Relaxed point defects in KTl4In5Se10 (I4/mcm)

Each is one defect in a periodic cell, named by the atoms that it adds and removes. Nearby atoms may have rearranged, and its site needn't be the most stable one. Unless it was free, the lattice is the bulk crystal's, which may come from another functional.

One Se vacancy (In20K4Se39Tl16, charge +2), relaxed in r2SCAN+rVV10:
79
Lattice="-8.0532 -8.0532 0 8.0532 -8.0532 0 -4.0266 -4.0266 17.1851" pbc="T T T"
Se -2.655 -9.506 0
Se 5.366 -9.517 0.003
Se 2.568 -6.712 0
Se -1.484 -5.51 -0.001
Se 1.317 -2.721 0.001
Tl -4.285 -12.049 1.725
Tl -8.01 -8.307 1.713
In -4.035 -8.066 1.703
In 4.028 -8.05 1.702
In -0.098 -4.128 1.734
Tl -0.084 -8.064 1.754
Tl -4.038 -4.12 1.755
In -0.716 -12.794 2.197
Se -2.586 -14.664 3.367
Se -2.61 -6.642 3.386
Se 1.383 -5.449 3.425
Se -1.415 -2.645 3.425
Se 1.403 -13.471 3.467
Se -1.394 -10.673 3.462
Se -5.404 -9.434 3.466
Se 2.677 -9.409 3.462
Tl -3.924 -11.977 5.134
Tl -7.935 -7.958 5.127
In 0.137 -11.937 5.222
In -3.975 -8.013 5.169
Tl 0.088 -7.955 5.173
In 4.063 -8.031 5.184
Tl -3.914 -3.952 5.171
In 0.06 -3.972 5.162
Se -1.317 -13.397 6.846
Se -6.609 -10.641 6.869
Se 1.494 -10.588 6.944
Se -2.58 -9.409 6.875
Se 5.488 -9.409 6.858
Se -5.376 -6.611 6.868
Se 2.684 -6.596 6.853
Se -1.352 -5.386 6.857
In -3.978 -16.062 8.578
In -8.012 -12.041 8.589
K -3.993 -12.03 8.567
In 0.047 -12.032 8.607
K -8.001 -8.02 8.562
In -3.987 -8.015 8.598
K 0.039 -8.002 8.62
K -3.977 -3.991 8.622
Se -2.532 -14.611 10.238
Se -6.607 -13.433 10.314
Se 1.457 -13.429 10.331
Se -9.401 -10.631 10.313
Se -1.348 -10.617 10.327
Se -5.387 -9.41 10.329
Se 2.709 -9.369 10.339
Se -2.584 -6.608 10.312
In -3.891 -15.958 11.959
In 0.025 -12.05 12
In -8.005 -12.031 12.015
Tl -3.951 -11.965 12.014
Tl -7.952 -7.971 12.015
In -3.97 -7.994 12.02
Tl 0.088 -7.94 12.053
Tl -3.916 -3.917 12.056
Se -2.624 -17.49 13.716
Se -5.422 -14.693 13.717
Se -1.354 -13.431 13.727
Se -1.379 -5.401 13.719
Se -6.634 -10.665 13.798
Se 1.442 -10.642 13.817
Se -2.644 -9.469 13.757
Se -5.438 -6.666 13.76
In -4.754 -16.823 14.974
Tl -4.106 -12.094 15.437
Tl -8.056 -8.13 15.426
In -8.056 -12.091 15.481
In 0.005 -12.079 15.486
In -4.125 -8.153 15.451
Tl -0.254 -8.005 15.47
Tl -3.975 -4.285 15.467
Se -5.621 -17.714 17.181
Se -9.499 -10.713 17.183

One Se vacancy (In20K4Se39Tl16, charge -2), relaxed in r2SCAN+rVV10:
79
Lattice="-8.0532 -8.0532 0 8.0532 -8.0532 0 -4.0266 -4.0266 17.1851" pbc="T T T"
Se -1.149 -13.237 -0.002
Se 5.382 -9.454 0.004
Se -2.585 -9.401 0.003
Se 2.622 -6.679 0.001
Se -1.348 -5.372 0.001
Se 1.48 -2.578 0
In 0.577 -11.517 1.614
Tl -0.074 -15.682 1.675
Tl -3.605 -12.16 1.663
In -4.051 -8.07 1.72
In 3.99 -8.075 1.739
Tl -0.016 -7.997 1.73
Tl -3.99 -4.027 1.719
In 0.098 -3.945 1.708
Se -5.436 -9.471 3.424
Se -2.646 -6.666 3.434
Se 1.378 -5.459 3.425
Se -1.421 -2.661 3.417
Se -2.671 -14.752 3.476
Se 1.428 -13.554 3.529
Se -1.456 -10.663 3.511
Se 2.61 -9.477 3.471
Tl -4.068 -12.046 5.024
Tl -8.034 -8.104 5.032
In -0.073 -12.16 5.092
Tl 3.893 -12.171 5.126
Tl -0.086 -8.203 5.129
In -0.078 -4.111 5.136
In -4.05 -8.08 5.154
In 3.989 -8.095 5.219
Se -6.704 -10.736 6.822
Se 1.343 -10.737 6.835
Se -1.455 -13.537 6.853
Se -2.669 -9.473 6.89
Se 5.39 -9.495 6.922
Se -5.441 -6.697 6.891
Se 2.587 -6.699 6.923
Se -1.447 -5.48 6.888
In -0.051 -12.13 8.55
K -0.038 -16.131 8.556
K -4.058 -12.123 8.551
K 3.983 -12.104 8.625
In -4.053 -8.082 8.615
K -0.023 -8.097 8.632
In 3.981 -8.103 8.637
In -0.029 -4.056 8.568
Se -6.7 -13.502 10.291
Se 1.355 -13.515 10.27
Se -9.471 -10.723 10.293
Se -1.443 -10.722 10.264
Se -5.48 -9.498 10.295
Se 2.575 -9.505 10.333
Se -2.682 -14.757 10.351
Se -2.684 -6.699 10.36
In -8.084 -12.113 12.028
In -0.05 -12.121 11.973
In -4.115 -8.126 12.047
In -4.104 -16.177 12.094
Tl -0.157 -16.203 12.056
Tl -4.128 -12.21 12.05
Tl -4.012 -4.063 12.146
Tl -0.067 -8.042 12.163
Se -2.605 -17.582 13.652
Se -5.484 -14.676 13.672
Se -1.425 -13.5 13.725
Se -6.673 -10.697 13.743
Se 1.354 -10.729 13.709
Se -2.66 -9.484 13.753
Se -5.449 -6.682 13.777
Se -1.411 -5.45 13.761
In -8.07 -12.104 15.46
In -0.031 -12.102 15.452
Tl -4.04 -12.045 15.451
Tl 3.962 -11.692 15.523
Tl 0.441 -8.122 15.517
Tl -8.002 -8.05 15.451
In -3.93 -7.975 15.479
In -3.453 -15.561 15.57
Se -9.41 -10.649 17.178

One Se vacancy (In20K4Se39Tl16, charge +1, atomic moments summing to 0.6 μB), relaxed in r2SCAN+rVV10:
79
Lattice="-8.0532 -8.0532 0 8.0532 -8.0532 0 -4.0266 -4.0266 17.1851" pbc="T T T"
Se -1.541 -13.61 0.001
Se -2.661 -9.512 0
Se 5.378 -9.501 0.001
Se 2.584 -6.708 0.002
Se -1.467 -5.502 0
Se 1.332 -2.709 0.002
Tl -4.231 -12.073 1.722
Tl -8.036 -8.253 1.704
In -4.046 -8.075 1.702
In 4.041 -8.044 1.716
Tl -4.059 -4.122 1.747
In -0.083 -4.115 1.731
Tl -0.086 -8.084 1.76
In -0.723 -12.842 2.281
Se -2.61 -14.696 3.444
Se 2.654 -9.444 3.428
Se -2.619 -6.643 3.378
Se 1.385 -5.449 3.426
Se -1.416 -2.642 3.422
Se 1.474 -13.454 3.537
Se -1.37 -10.64 3.515
Se -5.409 -9.436 3.47
Tl -3.904 -11.98 5.126
Tl -7.939 -7.943 5.122
In 0.167 -11.915 5.237
In 4.024 -8.068 5.197
In -3.978 -8.013 5.166
Tl 0.084 -7.966 5.175
Tl -3.93 -3.962 5.171
In 0.053 -3.973 5.156
Se -1.309 -13.392 6.833
Se -6.614 -10.642 6.862
Se -2.583 -9.404 6.88
Se 5.474 -9.429 6.887
Se -5.37 -6.613 6.876
Se 2.652 -6.612 6.877
Se -1.357 -5.387 6.855
Se 1.506 -10.573 6.974
In -3.986 -16.065 8.578
In -8.015 -12.042 8.584
K -4.001 -12.032 8.556
In 0.041 -12.033 8.608
K -8.002 -8.019 8.557
In -3.987 -8.016 8.603
K 0.032 -8.002 8.629
K -3.978 -3.996 8.626
Se -2.523 -14.596 10.206
Se -6.613 -13.425 10.312
Se 1.441 -13.448 10.309
Se -9.403 -10.628 10.301
Se -1.377 -10.631 10.303
Se -5.387 -9.413 10.329
Se -2.589 -6.609 10.32
Se 2.714 -9.367 10.351
In -3.863 -15.937 11.943
In -0.014 -12.079 11.991
In -8.011 -12.022 12.016
Tl -3.958 -11.979 12.011
Tl -7.958 -7.971 12.014
In -3.972 -8.001 12.026
Tl 4.135 -11.948 12.061
Tl 0.108 -7.94 12.057
Se -5.406 -14.64 13.643
Se -2.57 -17.466 13.66
Se 1.408 -10.663 13.745
Se -1.381 -5.401 13.712
Se -1.379 -13.465 13.758
Se -6.639 -10.664 13.803
Se -2.642 -9.475 13.759
Se -5.436 -6.669 13.762
In -4.778 -16.839 14.897
Tl -4.108 -12.117 15.434
Tl -8.08 -8.139 15.437
In -8.061 -12.1 15.479
In 0.014 -12.072 15.472
In -4.108 -8.142 15.456
Tl -0.203 -8.033 15.469
Tl -4.007 -4.231 15.477
Se -9.509 -10.724 17.18

One Se vacancy (In20K4Se39Tl16, charge -1, atomic moments summing to 0.6 μB), relaxed in r2SCAN+rVV10:
79
Lattice="-8.0532 -8.0532 0 8.0532 -8.0532 0 -4.0266 -4.0266 17.1851" pbc="T T T"
Se -1.293 -13.383 0.001
Se -2.585 -9.408 0.007
Se 5.412 -9.443 0.001
Se 2.636 -6.659 -0.001
Se -1.326 -5.354 0.002
In 0.384 -11.707 1.536
Tl -0.044 -15.818 1.685
Tl -3.747 -12.131 1.677
In -4.034 -8.057 1.722
In 4.023 -8.05 1.727
Tl -0.003 -7.947 1.733
Tl -3.937 -4.022 1.717
In 0.109 -3.928 1.716
Se 1.416 -13.487 3.431
Se -1.4 -10.673 3.42
Se -5.426 -9.46 3.424
Se 2.614 -9.475 3.418
Se -2.633 -6.651 3.437
Se 1.389 -5.442 3.432
Se -1.41 -2.648 3.424
Se -2.657 -14.739 3.481
Tl -4.072 -12.069 5.05
In -0.056 -12.138 5.085
Tl 3.905 -12.145 5.127
Tl -0.064 -8.19 5.127
Tl -8.044 -8.112 5.051
In -4.04 -8.07 5.153
In 3.985 -8.101 5.189
In -0.071 -4.102 5.151
Se -1.437 -13.52 6.838
Se -6.7 -10.726 6.836
Se 1.35 -10.728 6.836
Se -2.658 -9.474 6.875
Se 5.383 -9.492 6.902
Se -5.443 -6.686 6.875
Se 2.592 -6.701 6.9
Se -1.44 -5.473 6.895
K -0.038 -16.126 8.561
K -4.052 -12.121 8.559
In -0.045 -12.123 8.557
K 3.985 -12.101 8.622
In -4.053 -8.081 8.601
K -0.02 -8.092 8.624
In 3.986 -8.097 8.628
In -0.028 -4.05 8.583
Se -2.673 -14.749 10.347
Se -6.69 -13.499 10.308
Se 1.353 -13.512 10.288
Se -9.473 -10.711 10.31
Se -1.439 -10.723 10.282
Se -5.474 -9.494 10.288
Se 2.589 -9.489 10.349
Se -2.677 -6.697 10.347
In -8.074 -12.1 12.032
In -0.052 -12.122 11.997
In -4.104 -8.124 12.032
In -4.083 -16.155 12.097
Tl -0.139 -16.179 12.059
Tl -4.104 -12.198 12.055
Tl -0.068 -8.054 12.134
Tl -4.032 -4.067 12.13
Se -6.66 -10.687 13.748
Se 1.366 -10.715 13.704
Se -2.647 -9.475 13.748
Se -2.619 -17.515 13.751
Se -5.423 -14.691 13.765
Se -1.423 -13.499 13.768
Se -5.436 -6.673 13.764
Se -1.402 -5.439 13.762
In -8.056 -12.096 15.465
In -0.005 -12.082 15.457
Tl -4.029 -11.997 15.459
Tl 3.991 -11.822 15.509
Tl 0.303 -8.096 15.503
Tl -7.954 -8.048 15.452
In -3.919 -7.963 15.469
In -3.639 -15.738 15.65
Se -9.41 -10.651 17.18
Se -2.539 -6.587 17.182

One Tl vacancy (In20K4Se40Tl15, charge -1), relaxed in r2SCAN+rVV10:
79
Lattice="-8.0532 -8.0532 0 8.0532 -8.0532 0 -4.0266 -4.0266 17.1851" pbc="T T T"
Se 5.411 -9.451 0
Tl -4.031 -12.084 1.739
In 0.025 -12.091 1.713
In -4.032 -8.076 1.712
Tl 0.001 -8.055 1.712
In 4.03 -8.026 1.714
Tl -4.032 -4.031 1.703
In -0.022 -4.032 1.712
Tl -8.053 -8.059 2.141
Se -2.629 -14.696 3.435
Se 1.409 -13.487 3.431
Se -1.385 -10.694 3.42
Se -5.419 -9.471 3.431
Se 2.634 -9.444 3.414
Se -2.626 -6.667 3.411
Se 1.393 -5.426 3.417
Se -1.405 -2.633 3.428
Tl -4.016 -12.081 5.133
In -0.01 -12.13 5.15
Tl 0.01 -8.064 5.105
In 4.068 -8.077 5.148
In -4.057 -8.042 5.143
Tl -4.015 -4.034 5.126
In 0.019 -3.988 5.147
Se -1.459 -13.444 6.865
Se -6.587 -10.722 6.857
Se 1.383 -10.699 6.856
Se 5.384 -9.523 6.86
Se -2.634 -9.433 6.856
Se 2.642 -6.679 6.855
Se -5.373 -6.595 6.856
Se -1.374 -5.416 6.855
K -8.047 -8.056 8.167
In -8.009 -12.087 8.571
K -4.026 -12.084 8.611
In -0.04 -12.072 8.575
K 0.006 -8.053 8.586
In 4.015 -8.103 8.574
In -4.009 -8.011 8.573
K -4.026 -4.029 8.647
Se -2.62 -14.737 10.27
Se -6.652 -13.492 10.321
Se 1.367 -13.485 10.281
Se -9.418 -10.671 10.274
Se -1.402 -10.662 10.32
Se 2.614 -9.457 10.33
Se -5.432 -9.423 10.271
Se -2.611 -6.65 10.326
Tl -0.003 -16.107 11.9
In -4.011 -16.104 12.01
In -8.063 -12.076 12.008
In 0.006 -12.077 12.011
In -4.037 -8.055 12.008
Tl -4.033 -12.072 12.081
Tl -0.002 -8.052 12.091
Tl 4.02 -12.076 12.204
Se -2.627 -17.503 13.741
Se -5.412 -14.706 13.735
Se -1.403 -13.479 13.726
Se -6.651 -10.679 13.723
Se 1.396 -10.693 13.75
Se -2.635 -9.454 13.732
Se -5.423 -6.658 13.74
Se -1.399 -5.415 13.743
In -8.047 -12.065 15.45
Tl -8.05 -8.05 15.406
In -4.029 -16.112 15.457
Tl -4.03 -12.085 15.486
In -0.008 -12.098 15.457
In -4.02 -8.05 15.455
Tl 0.006 -8.047 15.501
Tl -4.029 -4.033 15.731
Se -5.426 -17.497 17.18
Se -2.625 -14.708 17.165
Se -6.652 -13.478 17.159
Se -9.441 -10.687 17.179
Se -1.405 -10.681 17.161
Se -5.427 -9.457 17.159
Se -2.628 -6.669 17.183

One In vacancy (In19K4Se40Tl16, charge -3), relaxed in r2SCAN+rVV10:
79
Lattice="-8.0532 -8.0532 0 8.0532 -8.0532 0 -4.0266 -4.0266 17.1851" pbc="T T T"
Tl -0.005 -15.582 1.725
Tl -3.498 -12.085 1.72
Tl 3.487 -12.086 1.726
Tl -0.007 -8.566 1.722
In -4.029 -8.054 1.716
In 4.023 -8.053 1.713
In 0 -4.032 1.718
Se -5.424 -9.458 3.428
Se -2.627 -6.658 3.428
Se 1.399 -5.432 3.438
Se -1.397 -2.629 3.437
Se -2.647 -14.728 3.471
Se 2.641 -9.435 3.467
Se 1.512 -13.602 3.57
Se -1.513 -10.566 3.564
In -0.001 -12.083 4.947
Tl -4.002 -11.981 5.06
In -4.025 -8.059 5.148
Tl -0.092 -8.075 5.056
Tl -7.953 -8.045 5.052
Tl -4.038 -4.129 5.054
In 0.002 -4.029 5.134
In 4.023 -8.057 5.212
Se -1.394 -13.476 6.779
Se 1.391 -10.689 6.778
Se -6.661 -10.69 6.888
Se -2.648 -9.433 6.915
Se 5.416 -9.449 6.925
Se -5.402 -6.678 6.912
Se 2.633 -6.664 6.926
Se -1.394 -5.424 6.885
In 0 -12.082 8.47
In -4.028 -16.108 8.643
K -0.021 -16.083 8.577
K -4.002 -12.103 8.582
K 4 -12.061 8.578
In -4.027 -8.053 8.624
K 0.02 -8.081 8.579
In 0 -4.033 8.588
Se 1.392 -13.477 10.22
Se -1.396 -10.687 10.218
Se -6.653 -13.486 10.305
Se -9.454 -10.684 10.302
Se -5.436 -9.464 10.33
Se -2.619 -6.645 10.334
Se -2.636 -14.717 10.366
Se 2.634 -9.449 10.363
In -0.004 -12.082 11.927
In -8.054 -12.083 12.009
In -4.029 -8.058 12.021
In -4.028 -16.112 12.111
Tl -4.052 -12.097 12.156
Tl -8.076 -8.08 12.154
Tl 0.014 -8.032 12.152
Tl -4.01 -4.011 12.154
Se -1.377 -13.455 13.666
Se -6.657 -10.688 13.714
Se 1.373 -10.712 13.662
Se -2.634 -9.446 13.733
Se -5.418 -6.663 13.732
Se -1.398 -5.427 13.713
Se -2.636 -17.499 13.811
Se -5.415 -14.717 13.809
In -8.052 -12.086 15.425
In 0.002 -12.084 15.441
In -4.024 -8.053 15.489
Tl -0.013 -15.995 15.571
Tl -3.915 -12.096 15.576
Tl 3.925 -12.074 15.576
Tl 0.025 -8.169 15.566
In -4.025 -16.108 15.656
Se -5.543 -17.632 17.018
Se -2.511 -14.59 17.03
Se -6.667 -13.469 17.149
Se -9.442 -10.7 17.145
Se 1.392 -13.476 17.171
Se -1.392 -10.685 17.165
Se -5.427 -9.454 17.177
Se -2.625 -6.656 17.182

One In vacancy (In19K4Se40Tl16, charge -2, atomic moments summing to 0.7 μB), relaxed in r2SCAN+rVV10:
79
Lattice="-8.0532 -8.0532 0 8.0532 -8.0532 0 -4.0266 -4.0266 17.1851" pbc="T T T"
Tl -0.004 -15.55 1.728
Tl -3.453 -12.084 1.722
Tl 3.436 -12.086 1.728
Tl -0.008 -8.603 1.727
In -4.029 -8.054 1.723
In 4.025 -8.052 1.708
In 0.002 -4.033 1.719
Se -5.417 -9.463 3.433
Se -2.633 -6.653 3.431
Se 1.401 -5.44 3.435
Se -1.395 -2.622 3.436
Se -2.64 -14.726 3.46
Se 1.501 -13.599 3.548
Se -1.503 -10.57 3.545
Se 2.639 -9.436 3.458
In -0.001 -12.084 4.962
Tl -4.01 -11.986 5.073
Tl -7.95 -8.053 5.067
Tl -0.096 -8.069 5.072
Tl -4.026 -4.126 5.068
In 0.004 -4.03 5.132
In -4.024 -8.059 5.157
In 4.025 -8.056 5.208
Se -1.393 -13.477 6.774
Se 1.393 -10.691 6.771
Se -6.656 -10.689 6.879
Se -2.645 -9.437 6.915
Se 5.416 -9.448 6.915
Se -5.407 -6.674 6.909
Se 2.635 -6.663 6.916
Se -1.393 -5.424 6.877
In 0 -12.081 8.476
In -4.027 -16.108 8.641
K -0.021 -16.083 8.581
K -4.003 -12.104 8.587
K 4 -12.063 8.583
In -4.028 -8.053 8.626
K 0.019 -8.079 8.584
In 0.001 -4.032 8.587
Se 1.39 -13.477 10.224
Se -1.398 -10.687 10.222
Se -6.654 -13.486 10.306
Se -9.455 -10.683 10.301
Se -5.437 -9.462 10.333
Se -2.623 -6.644 10.337
Se -2.637 -14.717 10.367
Se 2.634 -9.448 10.364
In -0.005 -12.08 11.93
In -8.055 -12.081 12.009
In -4.031 -8.055 12.025
In -4.029 -16.112 12.11
Tl -4.052 -12.1 12.134
Tl 4.038 -12.064 12.134
Tl -8.079 -8.077 12.132
Tl 0.012 -8.034 12.133
Se -1.379 -13.459 13.67
Se -6.659 -10.684 13.722
Se 1.376 -10.706 13.667
Se -2.634 -9.447 13.74
Se -5.423 -6.661 13.743
Se -1.398 -5.428 13.722
Se -2.634 -17.5 13.818
Se -5.419 -14.717 13.817
In -8.051 -12.085 15.426
In 0.004 -12.085 15.435
In -4.024 -8.053 15.489
In -4.025 -16.107 15.641
Tl -0.003 -15.999 15.56
Tl -3.912 -12.09 15.558
Tl 3.925 -12.079 15.563
Tl 0.017 -8.168 15.555
Se -5.528 -17.627 17.048
Se -2.524 -14.592 17.054
Se -6.662 -13.469 17.158
Se 1.39 -13.481 17.17
Se -9.446 -10.699 17.155
Se -1.389 -10.682 17.164
Se -5.424 -9.463 17.179
Se -2.627 -6.649 17.183

One interstitial Se atom (In20K4Se41Tl16, charge -2), loosely relaxed in r2SCAN+rVV10:
81
Lattice="-8.0532 -8.0532 0 8.0532 -8.0532 0 -4.0266 -4.0266 17.1851" pbc="T T T"
Se -1.762 -6.92 0.028
Se -5.432 -6.706 0.027
Se 2.615 -6.722 0.021
Se 1.852 -2.477 0.485
Tl -3.932 -4.077 1.65
In 0.024 -12.111 1.707
Tl -7.841 -8.12 1.702
In -3.898 -8.065 1.732
In 4.121 -8.048 1.74
Tl -3.958 -12.138 1.788
In 0.206 -3.868 1.812
Tl 0.236 -8.203 1.853
Se 1.424 -13.49 3.437
Se -1.38 -10.717 3.438
Se 2.772 -9.539 3.443
Se -2.574 -14.738 3.513
Se -5.334 -9.422 3.521
Se 1.389 -5.485 3.477
Se -1.367 -2.623 3.525
Se -2.619 -6.635 3.557
Tl -4.032 -12.088 5.09
In 0 -12.123 5.149
Tl -8.066 -8.101 5.077
Tl -0.066 -8.095 5.139
Tl -4.019 -4.071 5.104
In 4.055 -8.089 5.185
In -4.037 -8.016 5.249
In -0.019 -4.099 5.193
Se -1.434 -13.497 6.841
Se 1.375 -10.682 6.837
Se -6.664 -10.733 6.873
Se -2.63 -9.47 6.927
Se 5.414 -9.488 6.918
Se 2.601 -6.707 6.856
Se -1.407 -5.495 6.898
Se -5.466 -6.659 6.959
In -0.05 -12.061 8.549
K -0.061 -16.138 8.558
K -4.053 -12.137 8.56
In -4.072 -8.11 8.632
In 3.959 -8.111 8.6
K -4.057 -4.073 8.609
In -0.001 -4.073 8.593
K -0.041 -8.074 8.651
Se 1.315 -13.497 10.212
Se -9.532 -10.763 10.24
Se -5.506 -9.576 10.244
Se -2.74 -14.734 10.312
Se -6.683 -13.53 10.305
Se -1.462 -10.729 10.318
Se 2.55 -9.518 10.288
Se -2.726 -6.722 10.369
Tl -0.148 -16.179 11.951
In -4.161 -16.15 12.015
In -8.132 -12.119 11.979
Tl -4.096 -12.076 12.037
In -0.015 -12.146 11.996
In -4.235 -8.149 12.039
Tl -0.271 -8.162 12.136
Tl -4.193 -4.218 12.125
Se -5.866 -6.641 13.315
Se -2.72 -17.488 13.746
Se -5.531 -14.725 13.723
Se -1.369 -13.541 13.74
Se -6.75 -10.691 13.658
Se 1.348 -10.689 13.712
Se -1.442 -5.421 13.746
Se -2.764 -9.346 13.791
In -3.741 -7.023 15.243
Tl -3.866 -12.033 15.259
Tl -8.026 -8.066 15.339
In -4.087 -16.028 15.449
In -7.997 -12.107 15.484
In 0.015 -12.115 15.457
Tl 4.028 -11.885 15.525
Tl -0.169 -8.109 15.521
Se -5.358 -8.594 17.018
Se -5.431 -17.494 17.166
Se -2.629 -14.704 17.179
Se -6.724 -13.744 17.171
Se 1.479 -13.418 17.181

One interstitial K atom (In20K5Se40Tl16, charge +1), loosely relaxed in r2SCAN+rVV10:
81
Lattice="-8.0532 -8.0532 0 8.0532 -8.0532 0 -4.0266 -4.0266 17.1851" pbc="T T T"
Se 1.31 -10.626 0.009
Se -2.605 -9.326 0.006
Se 5.486 -9.501 0.077
Se -5.482 -6.595 0.102
Se -1.47 -5.231 0.129
Se 1.408 -2.536 0.071
Se -1.379 -13.522 0.164
Se 3.03 -6.506 0.218
Tl -3.828 -11.907 1.724
In 0.072 -12.082 1.805
Tl 4.026 -12.023 1.82
Tl -7.986 -7.997 1.825
In -4.016 -7.984 1.779
In 0.049 -3.916 1.831
In 4.226 -8.116 1.888
K -0.049 -8.145 2.054
Se 1.457 -13.482 3.517
Se -1.369 -10.716 3.528
Se -5.381 -9.437 3.487
Se 2.674 -9.443 3.507
Se -2.611 -6.623 3.505
Se 1.394 -5.415 3.486
Se -1.4 -2.596 3.549
Se -2.546 -14.699 3.602
Tl -4.101 -12.113 5.012
In 0.014 -12.135 5.235
Tl -8.003 -8.102 5.196
In -3.986 -8.048 5.221
In -0.018 -4.06 5.234
Tl -4.021 -4.038 5.199
In 4.07 -8.074 5.257
Tl 0.028 -8.079 5.362
Se -1.378 -13.539 6.936
Se -6.667 -10.702 6.931
Se 1.408 -10.715 6.931
Se -2.6 -9.455 6.936
Se -5.418 -6.675 6.931
Se 2.606 -6.712 6.937
Se 5.443 -9.49 6.957
Se -1.385 -5.466 6.957
K -4.04 -12.14 8.367
In 0.06 -12.174 8.625
K -8.079 -8.084 8.649
In -4.015 -8.064 8.639
In 3.998 -8.126 8.65
K -4.019 -4.077 8.646
In -8.043 -12.099 8.667
K 0.015 -8.043 8.733
Se -9.5 -10.699 10.347
Se -1.319 -10.719 10.327
Se 2.592 -9.569 10.311
Se -5.462 -9.449 10.345
Se -2.718 -14.745 10.41
Se 1.394 -13.561 10.383
Se -6.652 -13.465 10.42
Se -2.672 -6.669 10.404
Tl -3.807 -11.826 11.575
In -4.048 -16.299 12.034
Tl -0.126 -16.127 12.13
In 0.013 -12.166 12.101
In -8.14 -12.095 12.071
Tl 3.984 -12.112 12.134
Tl -0.211 -8.174 12.12
In -4.164 -7.999 12.088
Se -2.606 -17.547 13.824
Se -5.739 -15.33 13.778
Se 1.366 -10.709 13.781
Se -6.851 -10.587 13.797
Se -5.549 -6.577 13.783
Se -1.449 -5.442 13.822
Se -1.438 -13.434 13.88
Se -2.762 -9.368 13.873
Tl -4.781 -12.787 14.175
In -8.189 -12.023 15.54
In -4.041 -16.231 15.575
Tl -0.09 -16.04 15.583
In 0.081 -12.096 15.562
Tl 3.99 -12.025 15.555
Tl -0.166 -7.999 15.582
In -4.138 -7.83 15.553
Tl -3.509 -11.268 16.266

One interstitial K atom (In20K5Se40Tl16, charge +2, atomic moments summing to 0.7 μB), loosely relaxed in r2SCAN+rVV10:
81
Lattice="-8.0532 -8.0532 0 8.0532 -8.0532 0 -4.0266 -4.0266 17.1851" pbc="T T T"
Se 1.319 -10.628 0.005
Se -1.326 -5.431 0.042
Se 5.524 -9.536 0.082
Se 1.403 -2.567 0.075
Se -1.386 -13.519 0.153
Se -5.538 -6.564 0.163
Se 3.004 -6.556 0.189
In 0.068 -12.087 1.81
In -4.048 -8.005 1.791
In 0.06 -4.024 1.801
Tl -3.875 -12.004 1.862
In 4.209 -8.189 1.89
K -0.039 -8.113 1.864
Tl -8 -8.045 1.86
Tl -3.964 -4.066 1.857
Se 1.447 -13.482 3.525
Se -1.37 -10.697 3.504
Se -5.39 -9.475 3.481
Se 2.652 -9.484 3.5
Se -2.608 -6.662 3.495
Se 1.427 -5.458 3.489
Se -1.386 -2.664 3.501
Se -2.576 -14.723 3.57
Tl -4.068 -12.121 5.182
In -0.002 -12.12 5.233
Tl -8.044 -8.112 5.208
In -4.008 -8.077 5.221
In 4.03 -8.077 5.247
In 0.009 -4.081 5.219
Tl -4.025 -4.042 5.224
Tl -0.006 -8.08 5.27
Se -1.405 -13.523 6.939
Se -6.658 -10.711 6.924
Se 1.394 -10.709 6.937
Se -2.611 -9.478 6.936
Se 5.44 -9.469 6.941
Se -5.424 -6.693 6.93
Se 2.616 -6.675 6.935
Se -1.392 -5.465 6.935
In 0.024 -12.152 8.627
K -4.071 -12.116 8.574
K -8.046 -8.086 8.65
In -4.024 -8.09 8.638
In 4.025 -8.076 8.635
K -4.031 -4.06 8.632
In -0.007 -4.044 8.648
K 0.021 -8.042 8.661
Se -9.52 -10.659 10.308
Se 2.61 -9.517 10.305
Se -2.686 -14.692 10.41
Se 1.397 -13.528 10.382
Se -6.683 -13.441 10.442
Se -1.349 -10.702 10.367
Se -5.427 -9.486 10.386
Se -2.675 -6.642 10.37
Tl -3.68 -11.818 11.915
In -3.987 -16.272 12.002
In -8.21 -12.067 12.033
Tl -0.194 -8.053 12.043
Tl -0.114 -16.024 12.125
In 0.088 -12.078 12.098
Tl 3.995 -12.081 12.116
In -4.165 -7.953 12.059
Se -2.579 -17.517 13.816
Se -5.699 -15.321 13.768
Se -6.96 -10.55 13.809
Se 1.453 -10.636 13.789
Se -2.669 -9.293 13.816
Se -5.539 -6.589 13.804
Se -1.488 -5.45 13.787
Se -1.376 -13.36 13.885
Tl -5.265 -12.748 14.41
In -4.113 -7.868 15.546
In -4.012 -16.249 15.589
Tl -0.088 -16.014 15.638
In 0.231 -12.082 15.552
In -8.379 -11.987 15.55
Tl 3.983 -12.046 15.572
Tl -0.143 -7.956 15.644
Tl -3.212 -11.398 15.894
Se -6.741 -13.368 17.117
